Relaxed structures from a DFT study of interstitial H near the interface of amorphous SiO2 on amorphous InGaZnO4

They can include metastable forms and reference structures, such as a clean host or a free molecule. Learned potentials proposed many of the starting structures, and made any amorphous part.

A periodic cell (Ga20HIn20O150Si35Zn20, charge -1), relaxed in r2SCAN:
246
Lattice="11 0 0 0 11 0 0 0 26.3236" pbc="T T T"
Si 9.315 10.078 0.09
O 4.762 10.321 0.076
O 7.622 9.977 0.169
O 9.761 0.561 0.36
O 6.74 1.91 0.398
O 1.559 7.51 0.524
Zn 8.865 2.155 0.626
O 4.655 3.763 0.577
Zn 0.476 5.813 0.606
Ga 6.294 0.182 0.743
O 2.181 2.559 0.754
O 2.109 10.498 0.835
In 5.401 5.798 0.937
O 9.573 6.059 0.999
O 6.669 7.452 1.143
O 10 9.062 1.178
In 8.654 7.581 1.936
Ga 0.93 8.747 1.938
O 9.008 3.313 2.136
Zn 2.982 3.9 2.075
In 1.927 1.063 2.243
O 1.076 4.782 2.216
O 6.079 10.834 2.502
O 4.295 5.441 2.69
Zn 4.645 9.448 2.701
Ga 10.652 3.688 2.846
O 2.729 8.533 2.815
O 10.966 7.51 3.107
O 0.368 2.046 3.219
O 5.957 2.895 3.16
O 0.725 10.261 3.175
O 3.548 10.963 3.345
O 3.122 2.515 3.497
Zn 7.83 2.589 3.459
Zn 3.719 7.082 3.696
O 8.156 8.583 3.671
Ga 5.557 4.561 3.817
Zn 7.451 10.352 3.845
O 6.999 5.699 3.927
Zn 0.847 5.931 3.959
In 5.011 1.276 4.083
O 8.542 0.929 4.176
Ga 2.268 9.91 4.173
O 5.172 8.3 4.256
O 10.26 4.662 4.414
In 10.627 0.675 4.616
In 9.965 8.243 4.799
O 2.461 6.402 4.936
Zn 6.86 7.469 4.894
Ga 2.496 2.28 5.303
O 6.237 10.95 5.296
O 1.716 0.556 5.373
In 8.36 4.989 5.426
O 7.272 3.201 5.531
O 4.752 4.621 5.466
O 1.739 3.967 5.588
O 2.663 9.117 5.745
O 10.095 10.016 5.764
O 8.62 7.002 5.879
O 4.21 1.873 6.009
Zn 5.088 9.367 5.958
O 0.214 7.162 6.143
O 10.113 1.993 6.216
Zn 10.895 3.784 6.194
Ga 3.109 5.068 6.203
In 7.945 1.278 6.311
Ga 1.949 7.611 6.521
Ga 5.576 3.513 6.764
O 6.271 7.986 6.943
H 1.835 2.312 7.067
O 9.506 4.825 7.278
In 2.131 10.585 7.31
O 2.991 6.396 7.45
Ga 10.002 6.706 7.503
O 6.212 1.895 7.58
O 4.341 10.123 7.572
O 6.612 4.91 7.661
Zn 9.995 9.994 7.704
Ga 4.684 0.912 7.827
O 7.986 10.722 7.841
O 3.979 3.897 7.896
Ga 7.505 8.897 7.953
Zn 10.529 1.824 8.204
O 1.667 8.694 8.229
Zn 5.678 6.587 8.337
O 9.239 8.255 8.262
O 0.378 0.1 8.375
O 8.626 2.241 8.414
Ga 2.459 2.888 8.487
Ga 7.971 3.993 8.607
O 2.981 1.069 8.656
O 0.312 6.263 8.825
O 0.638 3.318 8.883
Ga 7.17 1.216 9.303
In 2.294 6.956 9.404
O 4.4 7.574 9.473
O 5.383 0.551 9.664
Ga 10.774 4.736 9.665
O 6.897 8.868 9.7
In 4.847 9.533 9.816
O 6.729 3.148 9.883
Zn 4.954 4.015 9.865
O 8.928 4.931 9.906
Zn 1.019 9.614 9.954
O 3.257 3.039 10.307
O 6.204 5.894 10.458
O 3.384 5.595 10.625
O 10.388 10.267 10.749
O 2.949 10.059 10.805
O 7.901 0.596 10.937
In 3.146 1.089 10.941
In 8.487 9.432 10.907
O 1.415 7.997 11.121
Ga 7.897 5.805 11.216
O 0.522 4.984 11.347
Ga 4.746 6.655 11.328
O 9.777 2.545 11.386
Zn 2.346 4.232 11.518
Ga 10.54 0.881 11.679
In 7.733 2.65 11.742
O 8.949 7.259 11.657
O 1.261 1.546 11.895
O 4.792 8.413 12.054
O 5.72 2.485 12.338
In 0.187 6.875 12.367
Zn 10.556 3.826 12.608
O 7.634 4.614 12.601
In 2.716 8.907 12.732
O 7.589 9.386 12.807
O 3.6 1.096 13.037
O 4.564 5.645 13.097
O 9.944 0.035 13.288
Zn 7.913 0.213 13.414
O 2.197 6.837 13.423
Si 5.112 1.498 13.511
O 2.418 4.129 13.464
Ga 5.781 9.15 13.515
O 5.929 0.085 13.576
Zn 8.524 7.838 13.583
O 10.41 8.382 13.65
O 10.227 5.49 13.654
O 1.38 10.156 13.761
In 1.861 1.959 13.932
In 5.979 4.166 13.898
Si 3.106 5.568 13.9
O 8.203 2.058 13.957
O 10.842 2.657 14.132
Si 10.827 9.891 14.077
O 6.644 7.723 14.436
O 4.091 9.191 14.501
O 5.133 2.468 14.78
Si 9.434 2.503 14.933
Si 9.744 5.404 15.189
O 8.653 6.61 15.435
O 9.052 3.982 15.503
O 6.351 5.256 15.546
O 3.402 5.607 15.496
Si 6.996 6.686 15.643
O 10.321 10.026 15.63
O 2.128 1.979 15.914
O 0.023 5.611 16.141
Si 4.06 9.67 16.064
O 9.676 1.522 16.194
O 5.373 10.591 16.261
O 2.741 10.481 16.504
O 7.885 10.702 16.54
Si 9.481 10.977 16.622
Si 3.582 5.087 17.017
Si 2.479 0.985 17.099
O 4.404 3.72 17.064
O 6.654 7.346 17.079
O 4.235 8.438 17.086
Si 6.497 0.163 17.25
O 6.325 1.766 17.402
O 2.087 4.904 17.648
Si 0.569 5.456 17.637
Si 4.968 2.502 17.929
Si 5.251 7.471 17.882
O 3.794 1.392 17.981
O 4.427 6.091 17.98
O 9.974 10.72 18.135
O 1.28 0.956 18.187
O 0.54 6.952 18.275
O 10.588 4.497 18.505
O 6.399 10.526 18.741
Si 10.942 0.679 19.011
O 10.078 2.02 19.295
O 5.706 8.057 19.335
O 5.343 3.062 19.414
O 2.566 8.072 19.599
Si 1.12 7.346 19.715
Si 10.346 3.527 19.775
Si 5.821 9.586 19.907
O 4.293 9.937 20.338
O 3.122 4.004 20.445
O 0.315 10.991 20.418
O 0.128 8.363 20.491
O 1.308 5.997 20.573
O 0.662 3.475 20.704
Si 4.705 3.829 20.666
O 9.115 4.064 20.706
O 5.28 5.335 20.863
Si 3.299 8.783 20.866
Si 1.769 4.554 21.106
Si 0.586 9.691 21.317
O 6.68 9.756 21.259
O 4.035 7.621 21.735
O 2.146 9.515 21.729
O 4.966 2.99 22.022
Si 5.02 6.383 22.069
Si 8.825 3.937 22.294
O 6.478 6.952 22.419
O 7.546 2.994 22.552
O 1.925 4.719 22.7
O 10.787 9.828 22.691
O 8.895 8.019 22.828
Si 6.716 10.34 22.79
O 6.047 0.811 22.886
Si 6.101 2.411 23.008
O 10.168 3.417 23.024
O 8.53 5.39 23.007
O 8.297 10.578 23.105
Si 7.852 6.862 23.223
O 4.384 5.55 23.331
Si 9.411 9.456 23.406
O 6.053 9.338 23.847
Si 2.924 5.082 23.905
O 5.763 2.881 24.522
Si 10.585 3.451 24.599
O 2.374 6.393 24.703
O 0.76 2.373 24.844
O 2.976 3.735 24.81
O 7.588 6.917 24.829
O 9.685 9.39 24.987
O 2.837 9.124 25.104
O 3.017 0.963 25.151
O 10.921 4.947 25.181
O 9.151 3.182 25.345
Si 2.267 2.406 25.467
In 8.716 5.272 25.667
Si 2.758 7.605 25.718
In 6.193 8.453 25.66
Si 3.161 10.514 25.928
Si 5.952 3.221 26.095
O 4.31 7.293 26.195
O 6.877 4.565 26.294

A periodic cell (Ga20HIn20O150Si35Zn20, charge -1), relaxed in r2SCAN:
246
Lattice="11 0 0 0 11 0 0 0 26.3236" pbc="T T T"
O 6.919 4.571 0.009
Si 9.404 10.046 0.042
O 9.969 0.511 0.083
O 7.72 9.985 0.189
O 6.835 1.912 0.476
Zn 0.54 5.809 0.525
O 1.584 7.555 0.529
Zn 9.044 2.02 0.64
O 4.724 3.743 0.643
O 2.208 2.578 0.702
Ga 6.387 0.171 0.757
O 2.5 10.525 0.876
In 5.468 5.814 1.006
O 9.654 6.097 0.953
O 6.743 7.453 1.115
O 10.06 9.06 1.175
In 8.699 7.578 1.921
O 9.18 3.34 2.023
Zn 3.052 3.938 2
Ga 0.876 8.68 1.967
In 2.033 1.066 2.167
O 1.158 4.842 2.186
O 5.845 10.742 2.433
O 4.346 5.43 2.747
Zn 4.425 9.427 2.715
Ga 10.769 3.702 2.803
O 8.641 0.562 2.87
O 2.619 8.48 2.925
O 0.712 10.297 3.039
O 10.859 7.547 3.161
O 0.564 2.1 3.261
Zn 8.027 2.382 3.29
O 6.141 2.848 3.269
O 3.227 2.551 3.422
O 3.452 10.972 3.508
Zn 7.408 10.319 3.626
O 8.061 8.502 3.661
Zn 3.668 7.015 3.795
Ga 5.593 4.486 3.903
O 7.006 5.671 3.882
Zn 0.784 5.999 3.913
In 5.022 1.274 4.042
In 10.339 0.622 4.166
Ga 2.111 9.951 4.23
O 5.083 8.311 4.308
O 10.372 4.652 4.414
Zn 6.786 7.417 4.862
In 9.818 8.284 4.852
O 9.165 2.19 5.032
O 2.342 6.296 4.994
Ga 2.401 2.161 5.093
O 6.382 0.042 5.192
In 8.401 4.883 5.288
O 1.46 0.548 5.381
O 4.689 4.692 5.496
O 9.783 10.186 5.622
O 7.017 3.41 5.81
O 2.531 9.123 5.773
O 4.028 1.684 5.93
O 1.728 3.666 5.909
O 8.564 6.907 5.872
Zn 5.042 9.423 5.953
Zn 10.73 3.51 6.096
Ga 3.007 4.971 6.248
O 0.135 7.299 6.176
In 7.703 1.381 6.322
Ga 1.9 7.592 6.549
H 10.97 2.04 6.743
Ga 5.532 3.717 6.925
O 6.172 8.03 6.92
O 9.434 4.775 7.257
In 1.959 10.603 7.291
O 3.058 6.444 7.451
Ga 9.895 6.691 7.45
Zn 9.774 10.114 7.58
O 4.241 10.177 7.564
Ga 4.458 1.001 7.722
O 6.012 1.948 7.663
O 3.789 3.942 7.772
O 6.446 5.015 7.949
O 7.768 10.745 7.859
Ga 7.394 8.872 8.005
Zn 5.307 6.612 8.103
O 8.596 2.239 8.223
O 9.156 8.299 8.175
Zn 10.533 1.878 8.333
O 1.654 8.711 8.273
O 0.209 0.038 8.416
O 2.738 1.286 8.473
Ga 7.97 4.025 8.552
Ga 2.513 3.106 8.743
O 0.276 6.274 8.756
O 0.719 3.342 9.049
Ga 7.027 1.195 9.242
In 2.235 7.005 9.433
O 4.39 7.551 9.536
O 5.129 0.616 9.716
Ga 10.757 4.8 9.673
O 6.824 8.869 9.76
In 4.771 9.55 9.781
O 6.889 3.053 9.917
O 8.912 4.939 9.899
Zn 0.9 9.613 9.948
O 3.4 3.102 10.449
Zn 5.241 3.826 10.543
O 7.772 0.538 10.821
O 3.174 5.734 10.785
O 6.105 5.651 10.824
O 2.876 10.072 10.778
O 10.345 10.247 10.885
In 3.198 1.081 10.953
In 8.406 9.481 10.97
O 1.337 8.032 11.161
Ga 7.899 5.72 11.291
O 9.805 2.445 11.395
O 0.43 4.994 11.389
Ga 4.675 6.663 11.368
Zn 2.263 4.262 11.589
O 8.869 7.233 11.712
Ga 10.618 0.837 11.8
In 7.786 2.449 11.792
O 1.314 1.563 11.92
O 4.763 8.433 12.076
O 5.702 2.546 12.285
In 0.191 6.88 12.439
Zn 10.384 3.856 12.613
O 7.81 4.451 12.652
In 2.696 8.908 12.727
O 7.6 9.43 12.918
O 3.607 1.147 13.063
O 4.556 5.629 13.168
O 9.954 0.043 13.414
Si 5.118 1.549 13.502
O 2.392 4.149 13.527
O 2.196 6.852 13.486
Ga 5.769 9.16 13.527
O 5.935 0.141 13.564
Zn 8.513 7.824 13.611
O 10.228 5.51 13.716
O 10.395 8.377 13.717
Zn 7.925 0.14 13.797
O 1.387 10.138 13.785
In 6.071 4.223 13.913
In 1.871 2.031 13.964
Si 3.103 5.577 13.966
O 8.209 2.03 14.057
O 10.83 2.686 14.119
Si 10.849 9.872 14.15
O 6.638 7.708 14.458
O 4.104 9.207 14.51
O 5.196 2.533 14.752
Si 9.467 2.518 14.987
Si 9.763 5.422 15.253
O 8.668 6.624 15.496
O 9.08 3.992 15.565
O 6.383 5.262 15.597
O 3.397 5.614 15.559
Si 7.012 6.701 15.685
O 10.389 10.011 15.72
O 2.123 1.984 15.95
Si 4.084 9.678 16.072
O 9.766 1.536 16.236
O 0.056 5.627 16.184
O 5.408 10.596 16.244
O 7.922 10.763 16.448
O 2.767 10.489 16.507
Si 9.53 10.996 16.662
Si 2.485 0.978 17.124
O 4.435 3.724 17.114
Si 3.598 5.082 17.071
O 6.669 7.366 17.112
O 4.263 8.455 17.1
Si 6.533 0.172 17.226
O 6.336 1.767 17.41
O 2.107 4.873 17.7
Si 0.605 5.472 17.68
Si 5.263 7.484 17.913
O 3.803 1.387 18
Si 4.984 2.492 17.972
O 4.437 6.107 18.015
O 1.285 0.895 18.209
O 9.929 10.746 18.198
O 0.628 6.979 18.288
O 10.591 4.546 18.544
O 6.489 10.495 18.695
Si 10.948 0.678 19.059
O 10.129 2.049 19.313
O 5.735 8.068 19.359
O 5.37 3.012 19.465
O 2.657 8.14 19.59
Si 1.235 7.369 19.719
Si 10.356 3.559 19.803
Si 5.905 9.603 19.902
O 4.39 9.988 20.352
O 3.134 3.872 20.506
O 1.485 6.01 20.539
O 0.231 8.353 20.516
O 0.305 10.989 20.467
O 0.66 3.541 20.742
Si 4.724 3.774 20.721
O 9.103 4.055 20.719
O 5.23 5.311 20.863
Si 3.385 8.836 20.87
Si 1.825 4.556 21.13
O 6.799 9.794 21.222
Si 0.653 9.689 21.349
O 4.104 7.659 21.734
O 2.228 9.577 21.721
O 5.021 2.966 22.087
Si 5.056 6.39 22.057
Si 8.851 3.911 22.314
O 6.549 6.89 22.347
O 7.587 2.958 22.588
O 1.97 4.773 22.718
O 10.877 9.757 22.74
O 8.942 7.971 22.779
Si 6.822 10.315 22.779
O 6.122 0.77 22.936
O 10.204 3.384 23.012
O 8.572 5.355 23.035
Si 6.156 2.372 23.071
O 8.403 10.549 23.101
Si 7.889 6.832 23.212
O 4.43 5.597 23.348
Si 9.473 9.381 23.404
O 6.188 9.233 23.765
Si 2.975 5.122 23.924
O 5.828 2.839 24.588
Si 10.631 3.429 24.582
O 0.841 2.378 24.774
O 3.054 3.765 24.81
O 2.43 6.415 24.752
O 7.612 6.886 24.811
O 9.688 9.222 24.985
O 3.096 0.992 25.08
O 10.976 4.931 25.146
O 2.915 9.143 25.082
Si 2.332 2.419 25.415
O 9.218 3.154 25.36
In 6.27 8.468 25.645
In 8.759 5.236 25.678
Si 2.815 7.647 25.75
Si 3.355 10.548 25.836
O 4.982 10.367 26.122
Si 6.029 3.203 26.16
O 4.345 7.329 26.278

A periodic cell (Ga20HIn20O150Si35Zn20, charge +1), relaxed in r2SCAN:
246
Lattice="11 0 0 0 11 0 0 0 26.3236" pbc="T T T"
O 6.878 4.559 0.025
Si 9.309 10.099 0.124
O 4.728 10.312 0.053
O 7.616 10 0.189
O 6.701 1.919 0.431
O 9.772 0.56 0.5
O 1.541 7.495 0.529
Zn 8.839 2.161 0.562
O 4.619 3.792 0.55
Zn 0.44 5.801 0.564
Ga 6.257 0.175 0.713
O 2.109 2.535 0.659
O 2.077 10.435 0.778
In 5.41 5.827 0.936
O 9.538 6.038 1.001
O 6.651 7.493 1.163
O 9.981 9.04 1.184
Zn 2.987 3.918 1.888
In 8.627 7.578 1.938
Ga 0.884 8.734 1.901
In 1.855 1.032 2.112
O 9.075 3.229 2.154
O 1.068 4.777 2.19
O 6.006 10.83 2.483
O 4.303 5.455 2.686
Zn 4.552 9.428 2.69
Ga 10.686 3.672 2.872
O 2.641 8.504 2.869
O 10.91 7.509 3.11
O 0.681 10.297 3.102
O 6 2.938 3.178
O 3.137 2.559 3.303
O 3.445 10.967 3.3
O 0.498 2.09 3.359
Zn 7.833 2.521 3.386
Zn 3.639 7.031 3.707
O 8.118 8.594 3.707
Ga 5.543 4.59 3.828
In 4.964 1.286 3.904
O 7.022 5.686 3.947
Zn 0.775 5.933 3.904
Zn 7.314 10.322 3.89
O 8.479 0.888 4.231
Ga 2.183 9.921 4.17
O 5.096 8.276 4.251
In 10.562 0.618 4.521
O 10.337 4.585 4.49
In 9.918 8.222 4.809
O 2.385 6.25 4.947
Zn 6.796 7.435 4.904
Ga 2.392 2.289 4.984
O 6.059 10.998 5.27
O 1.659 0.615 5.354
In 8.443 4.971 5.373
O 4.737 4.692 5.485
O 7.229 3.245 5.663
O 4.119 1.974 5.754
O 2.565 9.132 5.768
O 10.519 9.918 5.753
O 8.581 6.998 5.915
Zn 4.967 9.325 5.949
O 1.788 3.66 6.056
O 10.095 1.905 6.231
O 0.153 7.115 6.164
In 7.791 1.298 6.346
Ga 3.083 5.002 6.298
Ga 1.89 7.562 6.418
Zn 10.904 3.673 6.648
Ga 5.593 3.616 6.772
O 6.161 7.934 6.914
H 10.447 1.381 7.018
Ga 4.379 0.959 7.297
O 9.406 4.845 7.344
In 1.721 10.619 7.263
O 8.028 10.533 7.39
O 2.904 6.442 7.454
Ga 9.937 6.73 7.533
O 5.931 1.874 7.624
Zn 9.911 9.917 7.615
O 4.309 10.167 7.572
O 6.518 4.951 7.779
O 3.907 3.948 7.881
Ga 7.422 8.87 7.862
O 10.949 0.402 8.23
O 2.741 1.25 8.153
O 8.367 2.249 8.338
O 9.144 8.234 8.331
O 1.492 8.832 8.322
Zn 5.66 6.657 8.409
Ga 2.412 2.998 8.557
O 0.634 3.451 8.621
Ga 7.944 4.046 8.601
O 0.253 6.338 8.868
Ga 6.63 1.481 9.374
In 2.256 7.008 9.395
Zn 9.678 1.262 9.455
O 4.325 7.638 9.503
Ga 10.795 4.755 9.622
O 6.793 9.052 9.593
In 4.707 9.633 9.689
Zn 4.84 4.155 9.823
O 5.055 0.652 9.967
O 6.594 3.283 9.966
O 8.955 4.793 9.988
Zn 0.983 9.588 10.105
O 3.178 2.994 10.296
O 7.893 0.688 10.514
O 6.286 6.098 10.466
O 3.474 5.562 10.572
In 8.396 9.508 10.833
O 2.831 10.109 10.833
O 10.363 10.424 10.771
In 3.28 1.101 11.11
Ga 7.937 5.8 11.231
O 1.416 7.947 11.163
O 9.841 2.321 11.328
O 0.555 4.915 11.31
Ga 4.773 6.718 11.337
Zn 2.399 4.26 11.543
O 8.988 7.268 11.636
In 7.771 2.572 11.774
Ga 10.74 0.803 12.033
O 1.379 1.589 12.053
O 4.772 8.452 12.085
O 5.786 2.37 12.382
In 0.195 6.824 12.4
Zn 10.598 3.756 12.542
O 7.662 4.551 12.568
In 2.742 8.886 12.781
O 7.603 9.461 12.752
O 4.607 5.666 13.081
O 3.667 1.052 13.197
O 2.226 6.818 13.431
O 2.494 4.141 13.478
Zn 8.529 7.873 13.517
Ga 5.783 9.148 13.538
O 9.951 10.917 13.462
Si 5.19 1.468 13.623
O 10.244 5.407 13.62
O 10.423 8.285 13.744
O 5.999 0.058 13.751
Zn 7.957 0.106 13.813
O 1.376 10.073 13.796
O 8.278 2.023 13.943
In 6.023 4.183 13.897
Si 3.17 5.588 13.929
In 1.995 2.079 14.071
O 10.874 2.589 14.055
Si 10.866 9.764 14.227
O 6.726 7.745 14.402
O 4.115 9.171 14.546
O 5.201 2.514 14.826
Si 9.503 2.481 14.936
Si 9.789 5.388 15.178
O 8.695 6.58 15.423
O 9.127 3.95 15.507
O 6.38 5.287 15.527
O 3.473 5.609 15.51
Si 7.05 6.705 15.635
O 10.373 9.922 15.772
O 2.095 2.028 16.047
O 0.086 5.623 16.096
Si 4.075 9.672 16.109
O 9.781 1.474 16.161
O 5.386 10.591 16.309
O 7.907 10.758 16.449
O 2.757 10.51 16.503
Si 9.518 10.961 16.672
Si 3.627 5.095 17.047
O 6.682 7.395 17.042
O 4.409 3.706 17.095
O 4.246 8.444 17.13
Si 2.481 0.977 17.184
Si 6.531 0.17 17.264
O 6.335 1.766 17.434
O 2.12 4.959 17.648
Si 0.6 5.51 17.617
Si 5.299 7.483 17.894
O 3.806 1.384 18.043
Si 4.979 2.5 17.979
O 4.504 6.087 17.986
O 0.564 7.012 18.233
O 9.907 10.762 18.211
O 1.277 0.873 18.255
O 10.597 4.56 18.468
O 6.515 10.5 18.735
Si 10.91 0.714 19.072
O 10.083 2.09 19.258
O 5.778 8.054 19.341
O 5.359 3.071 19.452
O 2.594 8.117 19.567
Si 10.341 3.599 19.744
Si 1.141 7.405 19.68
Si 5.891 9.586 19.909
O 4.355 9.951 20.298
O 3.123 4.046 20.425
O 0.23 0.064 20.505
O 1.317 6.051 20.534
O 0.157 8.429 20.455
O 0.653 3.537 20.676
Si 4.698 3.854 20.684
O 9.103 4.136 20.666
Si 3.325 8.83 20.833
O 5.287 5.355 20.881
Si 1.768 4.608 21.075
Si 0.6 9.733 21.327
O 6.727 9.772 21.27
O 4.031 7.656 21.719
O 2.179 9.598 21.675
O 4.92 3.015 22.049
Si 5.011 6.418 22.067
Si 8.797 3.99 22.248
O 6.462 7 22.431
O 7.511 3.059 22.501
O 1.912 4.769 22.671
O 10.842 9.788 22.733
Si 6.76 10.38 22.789
O 6.075 0.845 22.873
O 8.89 8.053 22.875
Si 6.094 2.443 22.994
O 10.133 3.445 22.975
O 8.517 5.427 23.006
O 8.344 10.625 23.098
Si 7.836 6.897 23.229
O 4.371 5.586 23.335
Si 9.438 9.489 23.424
Si 2.921 5.067 23.881
O 6.096 9.392 23.861
O 5.786 2.901 24.525
Si 10.545 3.444 24.542
O 2.968 3.678 24.733
O 0.713 2.349 24.757
O 2.364 6.322 24.763
O 7.557 6.92 24.841
O 9.697 9.461 25.012
O 2.967 0.915 25.091
O 2.824 9.074 25.061
O 10.882 4.926 25.165
O 9.11 3.169 25.295
Si 2.22 2.366 25.368
In 8.696 5.274 25.636
In 6.188 8.463 25.647
Si 2.746 7.574 25.719
Si 3.133 10.473 25.866
Si 5.935 3.235 26.096
O 4.3 7.304 26.215

A periodic cell (Ga20HIn20O150Si35Zn20, charge +1), relaxed in r2SCAN:
246
Lattice="11 0 0 0 11 0 0 0 26.3236" pbc="T T T"
O 6.864 4.539 0
O 4.729 10.28 0.048
Si 9.281 10.091 0.122
O 7.595 9.947 0.19
O 6.7 1.883 0.417
O 1.501 7.475 0.467
O 9.711 0.543 0.552
Zn 8.817 2.165 0.628
O 4.627 3.741 0.559
Zn 0.416 5.772 0.591
Ga 6.254 0.147 0.726
O 2.183 2.476 0.732
O 2.087 10.399 0.811
In 5.356 5.787 0.889
O 9.504 6.048 0.982
O 6.521 7.509 1.167
O 9.961 9.017 1.175
In 8.514 7.567 1.845
Ga 0.842 8.716 1.787
Zn 3.003 3.864 1.956
In 1.948 0.982 2.209
O 9.033 3.269 2.195
O 1.07 4.72 2.182
O 6.012 10.763 2.495
O 4.315 5.369 2.675
O 2.862 8.363 2.716
Zn 4.674 9.325 2.688
Ga 10.695 3.607 2.856
O 0.082 7.486 3.082
O 0.779 10.191 3.121
O 0.411 1.961 3.235
O 5.96 2.803 3.176
O 3.111 2.53 3.449
O 3.454 10.905 3.446
Zn 7.829 2.538 3.468
O 8.159 8.529 3.639
Ga 5.566 4.484 3.786
Zn 3.76 6.936 3.762
O 7.014 5.614 3.913
Zn 0.877 5.892 3.891
Zn 7.392 10.255 3.856
Ga 2.292 9.582 4.005
In 5.037 1.158 4.051
O 8.484 0.848 4.185
O 5.155 8.223 4.328
In 10.524 0.524 4.421
O 10.414 4.528 4.493
In 9.976 8.129 4.737
Zn 6.854 7.388 4.909
O 2.468 6.175 4.957
Ga 2.609 2.326 5.201
O 6.214 10.875 5.303
In 8.441 4.936 5.36
O 4.772 4.52 5.452
O 7.341 3.15 5.56
O 1.522 0.857 5.683
O 2.511 9.095 5.706
O 10.391 9.882 5.659
O 8.611 6.947 5.82
O 4.225 1.803 5.929
Zn 5.122 9.324 6.023
H 0.716 1.276 6.15
O 0.212 7.021 6.096
In 7.96 1.231 6.349
O 10.237 1.827 6.252
O 1.898 3.647 6.301
Zn 10.898 3.683 6.343
Ga 3.213 5.03 6.336
Ga 1.905 7.543 6.534
Ga 5.696 3.546 6.774
O 6.277 7.952 6.986
O 9.489 4.781 7.275
In 2.095 10.474 7.347
O 3.093 6.463 7.451
Ga 10.047 6.627 7.511
O 6.165 1.857 7.586
Zn 10.056 9.859 7.577
O 4.268 10.14 7.575
O 8.165 10.56 7.571
Ga 4.553 0.966 7.713
O 6.65 4.941 7.653
O 4.047 3.934 7.916
Ga 7.563 8.85 7.945
O 9.275 8.145 8.246
O 1.584 8.613 8.196
O 2.797 1.279 8.285
Zn 10.394 1.668 8.386
O 8.543 2.241 8.396
Zn 5.705 6.63 8.408
O 0.342 10.999 8.421
Ga 2.45 3.062 8.498
Ga 8.009 4.046 8.603
O 0.6 3.249 8.763
O 0.421 6.14 8.755
Ga 6.904 1.453 9.38
In 2.322 6.978 9.424
O 4.387 7.645 9.517
O 5.113 0.697 9.663
Ga 10.814 4.684 9.673
O 6.897 9.041 9.662
In 4.827 9.608 9.831
O 6.69 3.285 9.905
Zn 4.911 4.122 9.9
O 8.978 4.951 9.907
Zn 0.931 9.646 9.998
O 3.196 3.062 10.277
O 6.271 6.052 10.439
O 3.487 5.578 10.596
O 2.87 10.132 10.73
O 7.725 0.696 10.839
O 10.341 10.369 10.834
In 3.147 1.139 10.968
In 8.406 9.632 10.963
O 1.402 8.02 11.097
Ga 7.942 5.85 11.223
O 0.557 4.991 11.333
Ga 4.787 6.736 11.347
O 9.78 2.551 11.393
Zn 2.386 4.282 11.553
O 8.963 7.316 11.668
Ga 10.588 0.931 11.821
In 7.748 2.644 11.824
O 1.286 1.639 11.947
O 4.787 8.524 12.04
O 5.711 2.517 12.328
In 0.163 6.922 12.365
Zn 10.569 3.86 12.613
O 7.63 4.64 12.58
In 2.709 8.956 12.744
O 7.603 9.489 12.879
O 3.606 1.117 13.046
O 4.584 5.733 13.086
O 9.927 0.08 13.387
O 2.206 6.885 13.394
Si 5.111 1.548 13.521
O 2.465 4.186 13.477
Ga 5.769 9.211 13.548
O 5.934 0.146 13.641
O 10.24 5.522 13.644
Zn 8.524 7.89 13.577
O 10.422 8.418 13.678
O 1.374 10.204 13.743
Zn 7.913 0.212 13.794
In 5.979 4.228 13.901
Si 3.13 5.64 13.91
In 1.907 2.043 13.989
O 8.217 2.116 14.008
O 10.857 2.698 14.13
Si 10.839 9.918 14.128
O 6.625 7.744 14.395
O 4.076 9.224 14.508
O 5.103 2.545 14.766
Si 9.468 2.568 14.972
Si 9.761 5.474 15.19
O 8.652 6.67 15.399
O 9.089 4.047 15.527
O 6.372 5.293 15.548
O 3.431 5.668 15.497
Si 6.994 6.736 15.627
O 10.362 10.053 15.687
O 2.104 2.031 15.966
O 0.036 5.707 16.134
Si 4.045 9.699 16.081
O 9.721 1.569 16.211
O 5.377 10.597 16.261
O 7.89 10.786 16.438
O 2.733 10.528 16.5
Si 9.498 0.026 16.643
Si 3.588 5.123 17.022
O 6.644 7.416 17.046
Si 2.46 1.015 17.137
O 4.391 3.745 17.061
O 4.211 8.466 17.097
Si 6.505 0.192 17.231
O 6.307 1.789 17.385
O 2.086 4.953 17.629
Si 0.573 5.521 17.636
Si 4.959 2.531 17.934
Si 5.251 7.506 17.878
O 3.781 1.422 18.006
O 4.449 6.115 17.978
O 1.25 0.951 18.21
O 9.909 10.772 18.173
O 0.561 7.005 18.291
O 10.577 4.556 18.485
O 6.46 10.531 18.71
Si 10.903 0.723 19.042
O 10.047 2.079 19.286
O 5.725 8.08 19.327
O 5.361 3.095 19.41
O 2.597 8.108 19.616
Si 1.149 7.386 19.732
Si 10.327 3.588 19.756
Si 5.861 9.609 19.89
O 4.338 9.972 20.333
O 3.119 4.012 20.399
O 0.261 0.042 20.455
O 0.159 8.402 20.509
O 1.335 6.03 20.584
O 0.648 3.509 20.672
Si 4.698 3.858 20.651
O 9.116 4.143 20.711
O 5.252 5.371 20.865
Si 3.325 8.838 20.872
Si 1.773 4.565 21.072
O 6.728 9.773 21.239
Si 0.599 9.737 21.328
O 2.171 9.599 21.713
O 4.046 7.674 21.765
O 4.945 3.025 22.018
Si 5.005 6.41 22.076
Si 8.818 3.975 22.29
O 6.474 6.954 22.442
O 7.527 3.048 22.535
O 1.929 4.666 22.672
O 10.814 9.832 22.719
O 6.058 0.837 22.845
Si 6.735 10.37 22.761
O 8.893 8.043 22.898
Si 6.093 2.434 22.98
O 10.147 3.415 23.02
O 8.534 5.408 23.079
O 8.31 10.611 23.107
O 4.366 5.562 23.338
Si 7.838 6.888 23.256
Si 9.425 9.496 23.421
O 6.054 9.379 23.822
Si 2.913 5.037 23.877
O 5.764 2.872 24.515
Si 10.553 3.41 24.591
O 2.314 6.324 24.686
O 0.722 2.328 24.849
O 2.955 3.684 24.793
O 7.542 6.932 24.867
O 9.705 9.487 25.009
O 2.971 0.9 25.122
O 2.804 9.072 25.051
O 10.88 4.901 25.197
O 9.115 3.135 25.337
Si 2.241 2.352 25.431
In 8.687 5.245 25.612
In 6.113 8.455 25.609
Si 2.711 7.552 25.66
Si 3.129 10.451 25.88
Si 5.934 3.199 26.084
O 4.261 7.249 26.138
